Relaxed structures from a DFT study of NH3 adsorbed on Ni/Si-terminated NiSi(111)

They can include metastable forms and reference structures, such as a clean host or a free molecule. Learned potentials proposed many of the starting structures, and made any amorphous part.

A slab (H3NNi42Si48), relaxed in rev-vdW-DF2 with the first 51 atoms held:
94
Lattice="12.2077 0 0 -3.6401 9.4845 0 0 0 22.5" pbc="T T F"
Si 10.925 0.632 6
Si 5.643 3.794 6
Si 0.36 6.955 6
Ni 10.224 2.833 6.214
Ni 4.942 5.995 6.214
Ni -0.341 9.156 6.214
Si 5.426 0.475 6.349
Si 0.144 3.637 6.349
Si 7.069 6.798 6.349
Si 1.746 1.488 6.425
Si 8.671 4.65 6.425
Si 3.389 7.811 6.425
Ni 3.874 2.291 6.56
Ni -1.409 5.453 6.56
Ni 5.516 8.614 6.56
Si 8.455 1.331 6.774
Si 3.172 4.492 6.774
Si -2.11 7.654 6.774
Ni 6.365 2.25 7.511
Ni 1.083 5.412 7.511
Ni 8.008 8.573 7.511
Ni -0.119 1.743 7.78
Ni 6.806 4.905 7.78
Ni 1.523 8.066 7.78
Si 9.998 2.662 8.517
Si 4.716 5.824 8.517
Si -0.567 8.985 8.517
Ni 2.372 1.702 8.731
Ni 9.297 4.863 8.731
Ni 4.015 8.025 8.731
Si 6.102 0.357 8.942
Si 4.499 2.505 8.866
Si 0.82 3.518 8.942
Si -0.783 5.667 8.866
Si 7.745 6.68 8.942
Si 6.142 8.828 8.866
Ni 8.229 1.16 9.077
Ni 2.947 4.321 9.077
Ni -2.336 7.483 9.077
Si 0.603 0.2 9.291
Si 7.528 3.361 9.291
Si 2.246 6.522 9.291
Ni 10.721 1.119 10.028
Ni 5.438 4.28 10.028
Ni 0.156 7.441 10.028
Ni 4.236 0.612 10.297
Ni -1.046 3.773 10.297
Ni 5.879 6.934 10.297
Si 2.147 1.531 11.033
Si 9.072 4.692 11.033
Si 3.789 7.854 11.033
Ni 6.725 0.554 11.228
Ni 1.441 3.716 11.225
Ni 8.346 6.893 11.281
Si 8.858 1.354 11.408
Si 3.578 4.498 11.425
Si -1.709 7.661 11.416
Si 6.811 8.714 11.445
Si 5.166 2.364 11.487
Si -0.113 5.526 11.492
Ni 0.383 0.008 11.58
Ni 7.302 3.165 11.575
Ni 2.024 6.329 11.579
Si -0.315 2.228 11.793
Si 6.615 5.373 11.763
Si 1.326 8.546 11.8
Ni 9.773 3.135 12.543
Ni -0.789 9.456 12.532
Ni 4.468 6.288 12.567
Ni 4.932 8.95 12.826
Ni 3.287 2.611 12.868
Ni -1.996 5.77 12.864
Si 6.557 0.276 13.626
Si 1.274 3.46 13.63
Ni 5.736 2.507 13.71
Ni 0.423 5.68 13.723
Si 8.194 6.566 13.69
Ni 7.388 8.826 13.671
Si 0.953 0.036 13.932
Si 7.871 3.194 13.931
Ni 6.422 5 13.948
Si 2.551 6.347 13.946
Si 9.522 1.228 14.018
Ni -0.481 1.848 13.983
Si 4.222 4.385 14.042
Si -1.06 7.565 14.028
Ni 1.145 8.181 13.998
Si 5.843 7.247 14.126
Si 4.201 0.901 14.242
Si -1.089 4.052 14.253
N 5.231 7.444 15.986
H 4.336 6.94 16.101
H 5.079 8.441 16.198
H 5.915 7.057 16.646

A slab (H3NNi42Si48), relaxed in rev-vdW-DF2 with the first 51 atoms held:
94
Lattice="12.2077 0 0 -3.6401 9.4845 0 0 0 22.5" pbc="T T F"
Si 10.925 0.632 6
Si 5.643 3.794 6
Si 0.36 6.955 6
Ni 10.224 2.833 6.214
Ni 4.942 5.995 6.214
Ni -0.341 9.156 6.214
Si 5.426 0.475 6.349
Si 0.144 3.637 6.349
Si 7.069 6.798 6.349
Si 1.746 1.488 6.425
Si 8.671 4.65 6.425
Si 3.389 7.811 6.425
Ni 3.874 2.291 6.56
Ni -1.409 5.453 6.56
Ni 5.516 8.614 6.56
Si 8.455 1.331 6.774
Si 3.172 4.492 6.774
Si -2.11 7.654 6.774
Ni 6.365 2.25 7.511
Ni 1.083 5.412 7.511
Ni 8.008 8.573 7.511
Ni -0.119 1.743 7.78
Ni 6.806 4.905 7.78
Ni 1.523 8.066 7.78
Si 9.998 2.662 8.517
Si 4.716 5.824 8.517
Si -0.567 8.985 8.517
Ni 2.372 1.702 8.731
Ni 9.297 4.863 8.731
Ni 4.015 8.025 8.731
Si 6.102 0.357 8.942
Si 4.499 2.505 8.866
Si 0.82 3.518 8.942
Si -0.783 5.667 8.866
Si 7.745 6.68 8.942
Si 6.142 8.828 8.866
Ni 8.229 1.16 9.077
Ni 2.947 4.321 9.077
Ni -2.336 7.483 9.077
Si 0.603 0.2 9.291
Si 7.528 3.361 9.291
Si 2.246 6.522 9.291
Ni 10.721 1.119 10.028
Ni 5.438 4.28 10.028
Ni 0.156 7.441 10.028
Ni 4.236 0.612 10.297
Ni -1.046 3.773 10.297
Ni 5.879 6.934 10.297
Si 2.147 1.531 11.033
Si 9.072 4.692 11.033
Si 3.789 7.854 11.033
Ni 6.724 0.554 11.225
Ni 8.368 6.877 11.228
Ni 1.421 3.731 11.28
Si 8.861 1.336 11.425
Si 3.573 4.499 11.416
Si -0.114 5.552 11.446
Si -1.707 7.677 11.408
Si 5.17 2.364 11.492
Si 6.808 8.687 11.487
Ni 0.377 0.004 11.575
Ni 7.306 3.167 11.579
Ni 2.026 6.33 11.581
Si -0.31 2.212 11.763
Si 6.609 5.384 11.8
Si 1.328 8.551 11.793
Ni 4.493 6.295 12.533
Ni -0.792 9.458 12.542
Ni 9.751 3.126 12.566
Ni -1.993 5.788 12.826
Ni 3.287 2.608 12.864
Ni 4.93 8.934 12.868
Si 6.556 0.298 13.63
Si 8.199 6.598 13.626
Ni 5.707 2.518 13.723
Si 1.268 3.405 13.689
Ni 0.462 5.664 13.672
Ni 7.379 8.83 13.71
Si 0.946 0.031 13.931
Ni -0.503 1.838 13.948
Si 7.835 3.187 13.945
Si 2.595 6.358 13.932
Si 9.505 1.223 14.043
Si 4.223 4.403 14.028
Ni 6.427 5.02 13.998
Si -1.043 7.551 14.018
Ni 1.162 8.171 13.983
Si -1.083 4.084 14.127
Si 5.844 7.224 14.241
Si 4.194 0.891 14.253
N 10.509 4.28 15.986
H 9.667 3.696 16.127
H -1.945 5.264 16.166
H -0.975 3.984 16.651
